Relaxed structures from a DFT study of the gas-phase ligand exchange Al(CH3)2Cl + AlH(CH3)2 → AlH(CH3)Cl + Al(CH3)3

They can include metastable forms and fragments. Learned potentials proposed many of the starting structures.

The reactants' complex (2 Al, 4 C, 1 Cl and 13 H atoms, singlet), relaxed in ωB97X-D3(BJ):
20
pbc="F F F"
Al 0.56 -1.042 0.762
C 2.184 -0.598 1.734
H 2.131 -0.948 2.779
H 2.36 0.491 1.76
H 3.072 -1.068 1.279
C -0.184 -2.8 0.398
H -1.108 -2.735 -0.2
H -0.434 -3.33 1.334
H 0.527 -3.437 -0.156
Cl -1.134 0.333 1.501
Al -0.655 1.077 -0.626
C 0.235 2.799 -0.495
H 1.042 2.786 0.256
H -0.474 3.593 -0.203
H 0.681 3.101 -1.459
C -2.111 0.559 -1.805
H -1.843 0.695 -2.867
H -2.392 -0.498 -1.665
H -3.013 1.167 -1.618
H 0.555 -0.146 -0.709
